Relaxed structures: C2/m Ni3Sn4(100) on Cmcm CaPtO3(011)

4 cells of Ni3Sn4(100) on 2 of CaPtO3(011), with [01-1] along [100]; the film is strained by −3.7% and −4.6% in the plane and +4.0% along its normal. The learned potential PET-MAD placed the film on the substrate, for up to three pairs of terminations. DFT then relaxed up to 6 Å on each side of the interface, with the rest of the substrate held and the rest of the film rigid, and the same atoms of each slab alone.

The interface (32 Ca, 24 Ni, 96 O, 32 Pt and 32 Sn atoms), relaxed in r2SCAN+rVV10:
216
Lattice="-6.284 0 0 -3.142 -12.2933 0 0 0 50.4" pbc="T T F"
O -7.854 -10.113 7.639
O -4.712 -10.113 7.639
O -6.285 -7.601 7.579
O -3.143 -7.601 7.579
O -6.286 -4.351 8.033
O -3.144 -4.351 8.033
Ca -7.857 -6.35 8.468
Ca -4.715 -6.35 8.468
Pt -4.717 -3.187 8.52
Pt -1.575 -3.187 8.52
Pt -6.283 -9.261 8.572
Pt -3.141 -9.261 8.572
Ca -7.859 -12.289 8.705
Ca -4.717 -12.289 8.705
O -6.288 -1.851 8.799
O -3.146 -1.851 8.799
O -6.289 -11.027 9.594
O -3.147 -11.027 9.594
O -7.854 -8.455 9.641
O -4.712 -8.455 9.641
O -6.283 -6.059 10.477
O -3.141 -6.059 10.477
O -4.712 -3.473 10.506
O -1.57 -3.473 10.506
O -4.713 -0.373 11.068
O -1.571 -0.373 11.068
Pt -6.284 -11.429 11.542
Pt -3.143 -11.429 11.542
Ca -6.285 -8.323 11.484
Ca -3.143 -8.323 11.484
Pt -4.712 -5.242 11.49
Pt -1.57 -5.242 11.49
Ca -6.283 -2.171 11.569
Ca -3.141 -2.171 11.569
O -7.856 -10.216 12.013
O -4.714 -10.216 12.013
O -7.858 -6.979 12.501
O -4.716 -6.979 12.501
O -6.283 -4.419 12.53
O -3.141 -4.419 12.53
O -4.713 -2.097 13.431
O -1.571 -2.097 13.431
O -6.284 -11.824 13.486
O -3.142 -11.824 13.486
O -6.284 -8.659 13.988
O -3.142 -8.659 13.988
Ca -7.855 -10.497 14.477
Ca -4.713 -10.497 14.477
Pt -7.855 -7.433 14.47
Pt -4.713 -7.433 14.47
Ca -4.713 -4.369 14.463
Ca -1.571 -4.369 14.463
Pt -6.284 -1.286 14.47
Pt -3.142 -1.286 14.47
O -6.284 -6.207 14.952
O -3.142 -6.207 14.952
O -6.284 -3.042 15.454
O -3.142 -3.042 15.454
O -4.713 -0.476 15.509
O -1.571 -0.476 15.509
O -6.284 -10.445 16.378
O -3.142 -10.445 16.378
O -7.855 -7.879 16.433
O -4.713 -7.879 16.433
O -4.713 -4.714 16.935
O -1.571 -4.714 16.935
Pt -7.855 -9.634 17.418
Pt -4.713 -9.634 17.418
Ca -6.284 -6.552 17.424
Ca -3.142 -6.552 17.424
Pt -6.284 -3.488 17.418
Pt -3.142 -3.488 17.418
Ca -6.284 -0.424 17.41
Ca -3.142 -0.424 17.41
O -4.713 -2.262 17.899
O -1.571 -2.262 17.899
O -7.855 -11.39 18.402
O -4.713 -11.39 18.402
O -6.284 -8.824 18.456
O -3.142 -8.824 18.456
O -7.855 -6.499 19.326
O -4.713 -6.499 19.326
O -6.284 -3.933 19.38
O -3.142 -3.933 19.38
O -6.284 -0.769 19.882
O -3.142 -0.769 19.882
Pt -7.855 -11.836 20.364
Pt -4.713 -11.836 20.364
Ca -7.855 -8.772 20.357
Ca -4.713 -8.772 20.357
Pt -6.284 -5.689 20.364
Pt -3.142 -5.689 20.364
Ca -4.713 -2.607 20.371
Ca -1.571 -2.607 20.371
O -6.284 -10.61 20.847
O -3.142 -10.61 20.847
O -6.284 -7.445 21.349
O -3.142 -7.445 21.349
O -4.713 -4.879 21.403
O -1.571 -4.879 21.403
O -7.855 -12.281 22.327
O -4.713 -12.281 22.327
O -6.284 -2.554 22.273
O -3.142 -2.554 22.273
O -7.855 -9.117 22.829
O -4.713 -9.117 22.829
Ca -6.284 -10.954 23.318
Ca -3.142 -10.954 23.318
Pt -6.284 -7.891 23.311
Pt -3.142 -7.891 23.311
Ca -6.284 -4.827 23.304
Ca -3.142 -4.827 23.304
Pt -4.713 -1.744 23.311
Pt -1.571 -1.744 23.311
O -7.855 -6.664 23.794
O -4.713 -6.664 23.794
O -4.713 -3.5 24.296
O -1.571 -3.5 24.296
O -6.284 -0.934 24.35
O -3.142 -0.934 24.35
O -7.862 -10.943 25.197
O -4.715 -10.925 25.182
O -3.146 -8.359 25.258
O -6.294 -8.348 25.257
O -6.279 -5.157 25.781
O -3.148 -5.154 25.772
Pt -3.147 -10.151 26.228
Pt -6.288 -10.148 26.217
Ca -4.721 -7.05 26.219
Ca -7.864 -7.047 26.23
Ca -1.573 -0.778 26.231
Pt -4.716 -3.935 26.251
Pt -1.569 -3.947 26.253
Ca -4.709 -0.792 26.362
O -6.298 -2.712 26.785
O -3.129 -2.706 26.758
O -6.259 -11.826 27.289
O -3.166 -11.839 27.312
O -7.862 -9.359 27.27
O -4.723 -9.368 27.278
O -6.322 -7.067 28.148
O -3.162 -7.051 28.106
O -4.724 -4.454 28.201
O -1.554 -4.467 28.216
Ca -6.296 -9.36 29.048
Ca -3.171 -9.315 29.059
Pt -4.735 -6.254 29.135
Ca -3.147 -3.133 29.08
Pt -1.602 -6.253 29.184
Ca -6.255 -3.193 29.178
O -4.711 -1.373 29.199
O -1.558 -1.462 29.616
Pt -6.273 -0.116 29.643
O -7.856 -11.067 29.759
Pt -3.154 -0.124 29.755
O -4.71 -11.11 30.136
O -4.729 -8.021 30.115
O -3.185 -5.38 30.113
O -7.929 -8.017 30.224
O -6.317 -5.449 30.212
Ni -1.216 -1.552 31.545
Ni -7.915 -11.041 31.594
Ni -5.401 -7.744 31.752
Ni -3.456 -4.818 31.819
Sn -7.675 -8.627 32.217
Sn -4.062 -11.508 32.303
Sn -5.777 -5.363 32.445
Sn -3.352 -2.413 32.463
Sn -6.201 -2.577 33.434
Sn -6.868 -11.786 33.68
Sn -4.505 -8.712 33.745
Sn -2.274 -5.722 33.704
Ni -8.826 -10.229 33.967
Ni -6.556 -7.242 34.067
Ni -1.794 -1.023 34.142
Ni -4.179 -4.123 34.293
Ni -4.145 -1.698 34.98
Ni -4.862 -10.898 35.115
Ni -6.51 -4.776 35.052
Ni -2.54 -7.875 35.154
Sn -6.864 -9.396 35.606
Sn -4.543 -6.323 35.629
Sn -2.116 -3.205 35.58
Sn -6.069 -0.176 35.559
Sn -5.055 -3.408 36.745
Sn -3.485 -9.58 36.835
Sn -7.423 -6.48 36.791
Sn -2.71 -0.356 36.76
Ni -5.767 -10.261 37.673
Ni -3.411 -7.188 37.673
Ni -1.054 -4.115 37.673
Ni -4.982 -1.042 37.673
Sn -8.002 -10.983 38.608
Sn -5.646 -7.91 38.608
Sn -3.289 -4.837 38.608
Sn -0.933 -1.763 38.608
Sn -4.681 -11.128 39.764
Sn -2.325 -8.055 39.764
Sn -6.252 -4.982 39.764
Sn -3.896 -1.908 39.764
Ni -6.608 -9.607 40.289
Ni -4.252 -6.534 40.289
Ni -1.895 -3.461 40.289
Ni -5.823 -0.388 40.289
Ni -2.641 -10.261 41.039
Ni -6.569 -7.188 41.039
Ni -4.212 -4.114 41.039
Ni -1.855 -1.041 41.039
Sn -6.911 -11.829 41.862
Sn -4.555 -8.756 41.862
Sn -2.198 -5.683 41.862
Sn -6.126 -2.609 41.862
Sn -3.548 -12.014 42.843
Sn -7.475 -8.94 42.843
Sn -5.119 -5.867 42.843
Sn -2.762 -2.794 42.843

The strained slab of C2/m Ni3Sn4(100) alone (24 Ni and 32 Sn atoms), relaxed in r2SCAN+rVV10:
56
Lattice="-6.284 0 0 -3.142 -12.2933 0 0 0 25.6" pbc="T T F"
Ni -8.232 -10.75 7.273
Ni -5.875 -7.677 7.273
Ni -3.519 -4.604 7.273
Ni -1.162 -1.53 7.273
Sn -4.214 -11.455 7.886
Sn -8.142 -8.382 7.886
Sn -5.785 -5.308 7.886
Sn -3.429 -2.235 7.886
Sn -6.997 -11.76 9.084
Sn -4.641 -8.686 9.084
Sn -2.284 -5.613 9.084
Sn -6.212 -2.54 9.084
Ni -2.647 -10.227 9.783
Ni -6.575 -7.154 9.782
Ni -4.218 -4.081 9.783
Ni -1.862 -1.007 9.783
Ni -4.962 -10.886 10.484
Ni -2.606 -7.813 10.484
Ni -6.533 -4.74 10.484
Ni -4.176 -1.667 10.484
Sn -6.895 -9.359 11.08
Sn -4.538 -6.286 11.08
Sn -2.182 -3.213 11.08
Sn -6.109 -0.139 11.08
Sn -3.536 -9.534 12.244
Sn -7.464 -6.461 12.244
Sn -5.107 -3.388 12.244
Sn -2.751 -0.314 12.244
Ni -5.809 -10.229 13.15
Ni -3.453 -7.156 13.15
Ni -1.096 -4.082 13.15
Ni -5.024 -1.009 13.15
Sn -8.045 -10.951 14.085
Sn -5.688 -7.878 14.085
Sn -3.332 -4.804 14.085
Sn -0.975 -1.731 14.085
Sn -4.723 -11.096 15.24
Sn -2.367 -8.023 15.24
Sn -6.294 -4.949 15.24
Sn -3.938 -1.876 15.24
Ni -6.65 -9.575 15.765
Ni -4.294 -6.502 15.765
Ni -1.937 -3.428 15.765
Ni -5.865 -0.355 15.765
Ni -2.683 -10.229 16.515
Ni -6.611 -7.156 16.515
Ni -4.254 -4.082 16.515
Ni -1.898 -1.009 16.515
Sn -6.954 -11.797 17.338
Sn -4.597 -8.724 17.338
Sn -2.241 -5.65 17.338
Sn -6.168 -2.577 17.338
Sn -3.59 -11.981 18.32
Sn -7.518 -8.908 18.32
Sn -5.161 -5.835 18.32
Sn -2.804 -2.761 18.32

The interface (32 Ca, 24 Ni, 96 O, 32 Pt and 32 Sn atoms), relaxed in r2SCAN+rVV10:
216
Lattice="-6.284 0 0 -3.142 -12.2933 0 0 0 50.4" pbc="T T F"
O -6.285 -7.601 7.53
O -3.143 -7.601 7.53
O -7.854 -10.113 7.589
O -4.712 -10.113 7.589
O -6.286 -4.351 7.984
O -3.144 -4.351 7.984
Ca -7.857 -6.35 8.418
Ca -4.715 -6.35 8.418
Pt -6.283 -9.261 8.523
Pt -3.141 -9.261 8.523
Pt -4.717 -3.187 8.47
Pt -1.575 -3.187 8.47
Ca -7.859 -12.289 8.655
Ca -4.717 -12.289 8.655
O -6.288 -1.851 8.749
O -3.146 -1.851 8.749
O -6.289 -11.027 9.544
O -3.147 -11.027 9.544
O -7.854 -8.455 9.591
O -4.712 -8.455 9.591
O -6.283 -6.059 10.427
O -3.141 -6.059 10.427
O -4.712 -3.473 10.457
O -1.57 -3.473 10.457
O -4.713 -0.373 11.019
O -1.571 -0.373 11.019
Ca -6.285 -8.323 11.435
Ca -3.143 -8.323 11.435
Pt -4.712 -5.242 11.44
Pt -1.57 -5.242 11.44
Pt -6.284 -11.429 11.492
Pt -3.143 -11.429 11.492
Ca -6.283 -2.171 11.52
Ca -3.141 -2.171 11.52
O -7.856 -10.216 11.963
O -4.714 -10.216 11.963
O -7.858 -6.979 12.451
O -4.716 -6.979 12.451
O -6.283 -4.419 12.481
O -3.141 -4.419 12.481
O -6.284 -11.824 13.437
O -3.142 -11.824 13.437
O -4.713 -2.097 13.382
O -1.571 -2.097 13.382
O -6.284 -8.659 13.939
O -3.142 -8.659 13.939
Ca -7.855 -10.497 14.428
Ca -4.713 -10.497 14.428
Pt -7.855 -7.433 14.421
Pt -4.713 -7.433 14.421
Ca -4.713 -4.369 14.414
Ca -1.571 -4.369 14.414
Pt -6.284 -1.286 14.421
Pt -3.142 -1.286 14.421
O -6.284 -6.207 14.903
O -3.142 -6.207 14.903
O -6.284 -3.042 15.405
O -3.142 -3.042 15.405
O -4.713 -0.476 15.46
O -1.571 -0.476 15.46
O -6.284 -10.445 16.329
O -3.142 -10.445 16.329
O -7.855 -7.879 16.384
O -4.713 -7.879 16.384
O -4.713 -4.714 16.886
O -1.571 -4.714 16.886
Pt -7.855 -9.634 17.368
Pt -4.713 -9.634 17.368
Ca -6.284 -6.552 17.375
Ca -3.142 -6.552 17.375
Pt -6.284 -3.488 17.368
Pt -3.142 -3.488 17.368
Ca -6.284 -0.424 17.361
Ca -3.142 -0.424 17.361
O -4.713 -2.262 17.85
O -1.571 -2.262 17.85
O -7.855 -11.39 18.352
O -4.713 -11.39 18.352
O -6.284 -8.824 18.407
O -3.142 -8.824 18.407
O -7.855 -6.499 19.276
O -4.713 -6.499 19.276
O -6.284 -3.933 19.331
O -3.142 -3.933 19.331
O -6.284 -0.769 19.833
O -3.142 -0.769 19.833
Pt -7.855 -11.836 20.315
Pt -4.713 -11.836 20.315
Ca -7.855 -8.772 20.308
Ca -4.713 -8.772 20.308
Pt -6.284 -5.689 20.315
Pt -3.142 -5.689 20.315
Ca -4.713 -2.607 20.322
Ca -1.571 -2.607 20.322
O -6.284 -10.61 20.797
O -3.142 -10.61 20.797
O -6.284 -7.445 21.299
O -3.142 -7.445 21.299
O -4.713 -4.879 21.354
O -1.571 -4.879 21.354
O -6.284 -2.554 22.223
O -3.142 -2.554 22.223
O -7.855 -12.281 22.278
O -4.713 -12.281 22.278
O -7.855 -9.117 22.78
O -4.713 -9.117 22.78
Ca -6.284 -10.954 23.269
Ca -3.142 -10.954 23.269
Pt -6.284 -7.891 23.262
Pt -3.142 -7.891 23.262
Ca -6.284 -4.827 23.255
Ca -3.142 -4.827 23.255
Pt -4.713 -1.744 23.262
Pt -1.571 -1.744 23.262
O -7.855 -6.664 23.744
O -4.713 -6.664 23.744
O -4.713 -3.5 24.246
O -1.571 -3.5 24.246
O -6.284 -0.934 24.301
O -3.142 -0.934 24.301
O -7.857 -10.907 25.152
O -4.723 -10.909 25.151
O -6.283 -8.348 25.214
O -3.152 -8.326 25.211
O -6.291 -5.163 25.717
O -3.144 -5.166 25.733
Pt -6.288 -10.123 26.197
Pt -3.15 -10.118 26.176
Ca -7.857 -7.045 26.167
Ca -4.72 -7.032 26.19
Pt -4.713 -3.95 26.195
Pt -1.58 -3.942 26.187
Ca -1.571 -0.805 26.249
Ca -4.721 -0.793 26.259
O -6.289 -2.71 26.65
O -3.149 -2.725 26.706
O -6.27 -11.824 27.244
O -3.157 -11.804 27.209
O -7.863 -9.327 27.24
O -4.723 -9.345 27.259
O -3.157 -7.057 28.1
O -6.287 -7.027 28.071
O -1.594 -4.428 28.147
O -4.702 -4.468 28.163
Ca -6.294 -3.049 28.929
O -4.744 -1.331 28.882
Ca -3.155 -9.36 29.036
O -1.623 -1.387 29.023
Ca -6.329 -9.239 29.087
Pt -7.868 -6.209 29.068
Ca -3.154 -3.161 29.102
Pt -4.713 -6.255 29.158
Pt -3.209 -0.107 29.393
Pt -6.311 -0.145 29.501
O -7.902 -11.108 29.793
O -4.755 -11.131 29.903
O -7.913 -7.922 30.137
O -6.3 -5.381 30.093
O -3.132 -5.528 30.21
O -4.733 -7.985 30.268
Sn -3.961 -0.883 31.774
Sn -2.381 -7.162 31.876
Sn -4.836 -10.65 31.976
Sn -6.47 -4.347 31.954
Ni -4.622 -8.165 32.182
Ni -6.173 -1.886 32.474
Ni -7.061 -10.958 32.912
Ni -2.394 -4.901 32.876
Sn -2.255 -2.452 33.503
Sn -9.253 -11.868 33.632
Sn -6.885 -8.588 33.647
Sn -4.663 -5.738 33.601
Sn -3.711 -8.793 34.632
Sn -5.247 -2.674 34.725
Sn -6.012 -11.896 34.898
Sn -7.562 -5.713 34.891
Ni -3.265 -4.184 35.223
Ni -7.988 -10.336 35.303
Ni -0.904 -1.151 35.315
Ni -5.624 -7.256 35.432
Ni -3.979 -10.991 36.176
Ni -7.964 -7.951 36.157
Ni -5.532 -4.836 36.216
Ni -3.217 -1.808 36.195
Sn -5.935 -9.452 36.744
Sn -3.595 -6.408 36.744
Sn -1.227 -3.306 36.742
Sn -5.186 -0.275 36.755
Sn -2.585 -9.64 37.941
Sn -6.513 -6.567 37.941
Sn -4.156 -3.494 37.941
Sn -1.8 -0.42 37.941
Ni -4.842 -10.348 38.819
Ni -2.485 -7.274 38.819
Ni -6.413 -4.201 38.819
Ni -4.056 -1.128 38.819
Sn -7.092 -11.059 39.734
Sn -4.735 -7.985 39.734
Sn -2.379 -4.912 39.734
Sn -6.306 -1.839 39.734
Sn -3.818 -11.161 41.002
Sn -7.746 -8.088 41.002
Sn -5.389 -5.014 41.002
Sn -3.032 -1.941 41.002
Ni -5.756 -9.637 41.392
Ni -3.4 -6.563 41.392
Ni -1.044 -3.49 41.392
Ni -4.971 -0.417 41.392
Ni -8.043 -10.306 42.149
Ni -5.686 -7.233 42.149
Ni -3.33 -4.159 42.149
Ni -0.973 -1.086 42.149
Sn -6.109 -11.827 42.954
Sn -3.752 -8.754 42.954
Sn -7.68 -5.68 42.954
Sn -5.324 -2.607 42.954

The strained slab of C2/m Ni3Sn4(100) alone (24 Ni and 32 Sn atoms), relaxed in r2SCAN+rVV10:
56
Lattice="-6.284 0 0 -3.142 -12.2933 0 0 0 25.6" pbc="T T F"
Sn -5.008 -10.19 7.13
Sn -2.652 -7.117 7.131
Sn -6.578 -4.043 7.13
Sn -4.222 -0.97 7.13
Ni -7.153 -10.987 8.201
Ni -4.797 -7.914 8.201
Ni -2.44 -4.84 8.201
Ni -6.368 -1.767 8.201
Sn -3.213 -11.627 8.965
Sn -7.14 -8.554 8.965
Sn -4.783 -5.481 8.964
Sn -2.427 -2.407 8.965
Sn -6.069 -11.855 10.196
Sn -3.712 -8.781 10.196
Sn -7.639 -5.708 10.196
Sn -5.283 -2.635 10.196
Ni -8.036 -10.307 10.738
Ni -5.68 -7.233 10.738
Ni -3.323 -4.16 10.737
Ni -0.967 -1.087 10.738
Ni -4.034 -10.983 11.684
Ni -7.961 -7.91 11.683
Ni -5.605 -4.837 11.684
Ni -3.248 -1.763 11.684
Sn -5.993 -9.446 12.143
Sn -3.637 -6.373 12.142
Sn -1.28 -3.3 12.143
Sn -5.208 -0.227 12.143
Sn -2.631 -9.613 13.377
Sn -6.559 -6.539 13.377
Sn -4.202 -3.466 13.377
Sn -1.846 -0.393 13.377
Ni -4.888 -10.32 14.254
Ni -2.531 -7.247 14.254
Ni -6.459 -4.173 14.254
Ni -4.102 -1.1 14.254
Sn -7.138 -11.031 15.169
Sn -4.782 -7.958 15.169
Sn -2.425 -4.885 15.169
Sn -6.353 -1.811 15.169
Sn -3.864 -11.133 16.437
Sn -7.792 -8.06 16.437
Sn -5.435 -4.987 16.437
Sn -3.079 -1.913 16.437
Ni -5.803 -9.609 16.828
Ni -3.446 -6.536 16.828
Ni -1.09 -3.463 16.828
Ni -5.017 -0.389 16.828
Ni -8.089 -10.278 17.584
Ni -5.733 -7.205 17.584
Ni -3.376 -4.132 17.584
Ni -1.019 -1.058 17.584
Sn -6.155 -11.799 18.389
Sn -3.799 -8.726 18.389
Sn -7.726 -5.653 18.389
Sn -5.37 -2.579 18.389

The interface (32 Ca, 24 Ni, 96 O, 32 Pt and 32 Sn atoms), relaxed in r2SCAN+rVV10:
216
Lattice="-6.284 0 0 -3.142 -12.2933 0 0 0 50.4" pbc="T T F"
O -6.285 -7.601 7.496
O -3.143 -7.601 7.496
O -7.854 -10.113 7.555
O -4.712 -10.113 7.555
O -6.286 -4.351 7.949
O -3.144 -4.351 7.949
Ca -7.857 -6.35 8.384
Ca -4.715 -6.35 8.384
Pt -4.717 -3.187 8.436
Pt -1.575 -3.187 8.436
Pt -6.283 -9.261 8.488
Pt -3.141 -9.261 8.488
Ca -7.859 -12.289 8.621
Ca -4.717 -12.289 8.621
O -6.288 -1.851 8.715
O -3.146 -1.851 8.715
O -6.289 -11.027 9.51
O -3.147 -11.027 9.51
O -7.854 -8.455 9.557
O -4.712 -8.455 9.557
O -6.283 -6.059 10.393
O -3.141 -6.059 10.393
O -4.712 -3.473 10.422
O -1.57 -3.473 10.422
O -4.713 -0.373 10.984
O -1.571 -0.373 10.984
Ca -6.285 -8.323 11.401
Ca -3.143 -8.323 11.401
Pt -4.712 -5.242 11.406
Pt -1.57 -5.242 11.406
Pt -6.284 -11.429 11.458
Pt -3.143 -11.429 11.458
Ca -6.283 -2.171 11.486
Ca -3.141 -2.171 11.486
O -7.856 -10.216 11.929
O -4.714 -10.216 11.929
O -7.858 -6.979 12.417
O -4.716 -6.979 12.417
O -6.283 -4.419 12.447
O -3.141 -4.419 12.447
O -4.713 -2.097 13.348
O -1.571 -2.097 13.348
O -6.284 -11.824 13.402
O -3.142 -11.824 13.402
O -6.284 -8.659 13.904
O -3.142 -8.659 13.904
Ca -7.855 -10.497 14.394
Ca -4.713 -10.497 14.394
Pt -7.855 -7.433 14.387
Pt -4.713 -7.433 14.387
Ca -4.713 -4.369 14.38
Ca -1.571 -4.369 14.38
Pt -6.284 -1.286 14.387
Pt -3.142 -1.286 14.387
O -6.284 -6.207 14.869
O -3.142 -6.207 14.869
O -6.284 -3.042 15.371
O -3.142 -3.042 15.371
O -4.713 -0.476 15.425
O -1.571 -0.476 15.425
O -6.284 -10.445 16.295
O -3.142 -10.445 16.295
O -7.855 -7.879 16.349
O -4.713 -7.879 16.349
O -4.713 -4.714 16.852
O -1.571 -4.714 16.852
Pt -7.855 -9.634 17.334
Pt -4.713 -9.634 17.334
Ca -6.284 -6.552 17.341
Ca -3.142 -6.552 17.341
Pt -6.284 -3.488 17.334
Pt -3.142 -3.488 17.334
Ca -6.284 -0.424 17.327
Ca -3.142 -0.424 17.327
O -4.713 -2.262 17.816
O -1.571 -2.262 17.816
O -7.855 -11.39 18.318
O -4.713 -11.39 18.318
O -6.284 -8.824 18.372
O -3.142 -8.824 18.372
O -7.855 -6.499 19.242
O -4.713 -6.499 19.242
O -6.284 -3.933 19.297
O -3.142 -3.933 19.297
O -6.284 -0.769 19.799
O -3.142 -0.769 19.799
Pt -7.855 -11.836 20.281
Pt -4.713 -11.836 20.281
Ca -7.855 -8.772 20.274
Ca -4.713 -8.772 20.274
Pt -6.284 -5.689 20.281
Pt -3.142 -5.689 20.281
Ca -4.713 -2.607 20.288
Ca -1.571 -2.607 20.288
O -6.284 -10.61 20.763
O -3.142 -10.61 20.763
O -6.284 -7.445 21.265
O -3.142 -7.445 21.265
O -4.713 -4.879 21.32
O -1.571 -4.879 21.32
O -7.855 -12.281 22.244
O -4.713 -12.281 22.244
O -6.284 -2.554 22.189
O -3.142 -2.554 22.189
O -7.855 -9.117 22.746
O -4.713 -9.117 22.746
Ca -6.284 -10.954 23.235
Ca -3.142 -10.954 23.235
Pt -6.284 -7.891 23.228
Pt -3.142 -7.891 23.228
Ca -6.284 -4.827 23.221
Ca -3.142 -4.827 23.221
Pt -4.713 -1.744 23.228
Pt -1.571 -1.744 23.228
O -7.855 -6.664 23.71
O -4.713 -6.664 23.71
O -4.713 -3.5 24.212
O -1.571 -3.5 24.212
O -6.284 -0.934 24.267
O -3.142 -0.934 24.267
O -7.853 -10.916 25.114
O -4.712 -10.919 25.116
O -6.275 -8.344 25.176
O -3.139 -8.339 25.175
O -3.15 -5.151 25.702
O -6.292 -5.149 25.689
Pt -3.142 -10.126 26.14
Ca -7.846 -7.034 26.129
Ca -4.707 -7.03 26.138
Pt -6.281 -10.126 26.152
Pt -4.717 -3.933 26.17
Pt -1.585 -3.933 26.164
Ca -4.724 -0.783 26.221
Ca -1.578 -0.793 26.222
O -6.295 -2.697 26.639
O -3.153 -2.708 26.691
O -6.279 -11.819 27.206
O -3.156 -11.814 27.203
O -7.843 -9.317 27.184
O -4.716 -9.338 27.203
O -6.246 -7.001 28.026
O -3.12 -7.044 28.042
O -4.713 -4.425 28.141
O -1.615 -4.432 28.125
Ca -3.106 -9.385 28.934
Ca -6.33 -3.033 28.924
Ca -6.281 -9.17 29.05
O -4.831 -1.294 29.015
Pt -7.835 -6.224 29.054
Pt -4.666 -6.23 29.086
Ca -3.153 -3.148 29.125
O -1.644 -1.324 29.108
Pt -3.27 -0.056 29.419
Pt -0.092 -0.02 29.548
O -7.92 -11.027 29.733
O -4.851 -11.024 29.84
O -6.282 -5.349 30.033
O -7.895 -7.942 30.159
O -4.517 -7.937 30.182
O -3.096 -5.576 30.187
Sn -2.997 -7.441 31.677
Sn -4.048 -1.163 31.718
Sn -5.064 -10.552 31.937
Sn -6.763 -4.452 31.927
Ni -9.344 -12.137 32.19
Ni -7.121 -8.948 32.432
Ni -2.336 -2.796 32.544
Ni -4.836 -5.882 32.703
Ni -4.697 -3.419 33.196
Ni -3.138 -9.563 33.285
Ni -7.153 -6.556 33.398
Ni -2.267 -0.316 33.431
Sn -7.488 -11.162 33.644
Sn -2.77 -5.007 33.735
Sn -6.576 -1.841 33.653
Sn -5.16 -8.089 33.772
Sn -4.05 -11.264 35.048
Sn -8.059 -8.24 35.017
Sn -5.699 -5.096 35.014
Sn -3.272 -2.089 34.952
Ni -6.364 -11.98 35.838
Ni -5.552 -2.732 35.841
Ni -4.033 -8.9 35.88
Ni -1.671 -5.844 35.887
Sn -6.289 -9.613 36.79
Sn -3.931 -6.527 36.795
Sn -1.549 -3.455 36.782
Sn -5.457 -0.396 36.797
Sn -2.905 -9.78 37.961
Sn -6.833 -6.707 37.961
Sn -4.476 -3.634 37.961
Sn -2.12 -0.56 37.961
Ni -7.223 -11.315 38.506
Ni -4.866 -8.241 38.506
Ni -2.51 -5.168 38.506
Ni -6.437 -2.095 38.506
Ni -3.243 -11.974 39.357
Ni -7.171 -8.901 39.357
Ni -4.814 -5.828 39.357
Ni -2.458 -2.754 39.357
Sn -5.198 -10.434 39.922
Sn -2.842 -7.361 39.922
Sn -6.769 -4.288 39.922
Sn -4.413 -1.214 39.922
Sn -8.059 -10.659 41.15
Sn -5.703 -7.586 41.15
Sn -3.346 -4.513 41.15
Sn -0.99 -1.44 41.15
Ni -4.1 -11.316 41.891
Ni -8.028 -8.243 41.891
Ni -5.671 -5.169 41.891
Ni -3.315 -2.096 41.891
Sn -6.231 -12.122 42.937
Sn -3.875 -9.048 42.937
Sn -7.802 -5.975 42.937
Sn -5.446 -2.902 42.937

The strained slab of C2/m Ni3Sn4(100) alone (24 Ni and 32 Sn atoms), relaxed in r2SCAN+rVV10:
56
Lattice="-6.284 0 0 -3.142 -12.2933 0 0 0 25.6" pbc="T T F"
Sn -5.148 -10.438 7.158
Sn -2.792 -7.365 7.159
Sn -6.719 -4.292 7.158
Sn -4.363 -1.218 7.158
Ni -3.207 -11.952 7.939
Ni -7.135 -8.879 7.939
Ni -4.778 -5.805 7.939
Ni -2.422 -2.732 7.939
Ni -3.144 -9.556 8.732
Ni -7.072 -6.482 8.733
Ni -4.715 -3.409 8.733
Ni -2.359 -0.336 8.733
Sn -7.434 -11.097 9.123
Sn -5.078 -8.024 9.123
Sn -2.721 -4.95 9.123
Sn -6.649 -1.877 9.123
Sn -4.145 -11.219 10.381
Sn -8.072 -8.145 10.381
Sn -5.715 -5.072 10.381
Sn -3.359 -1.998 10.381
Ni -6.399 -11.92 11.332
Ni -4.042 -8.847 11.332
Ni -1.686 -5.774 11.332
Ni -5.613 -2.7 11.332
Sn -6.307 -9.545 12.208
Sn -3.95 -6.472 12.208
Sn -1.594 -3.399 12.208
Sn -5.521 -0.325 12.208
Sn -2.93 -9.724 13.407
Sn -6.858 -6.651 13.407
Sn -4.501 -3.577 13.407
Sn -2.145 -0.504 13.407
Ni -7.248 -11.258 13.952
Ni -4.891 -8.185 13.952
Ni -2.535 -5.112 13.952
Ni -6.462 -2.038 13.952
Ni -3.268 -11.918 14.803
Ni -7.196 -8.845 14.803
Ni -4.839 -5.771 14.803
Ni -2.483 -2.698 14.803
Sn -5.223 -10.378 15.368
Sn -2.867 -7.305 15.368
Sn -6.794 -4.231 15.368
Sn -4.438 -1.158 15.368
Sn -8.084 -10.603 16.596
Sn -5.728 -7.53 16.596
Sn -3.371 -4.457 16.596
Sn -1.015 -1.383 16.596
Ni -4.125 -11.26 17.337
Ni -8.053 -8.186 17.337
Ni -5.696 -5.113 17.337
Ni -3.34 -2.04 17.337
Sn -6.256 -12.065 18.382
Sn -3.9 -8.992 18.382
Sn -1.543 -5.919 18.382
Sn -5.471 -2.845 18.382
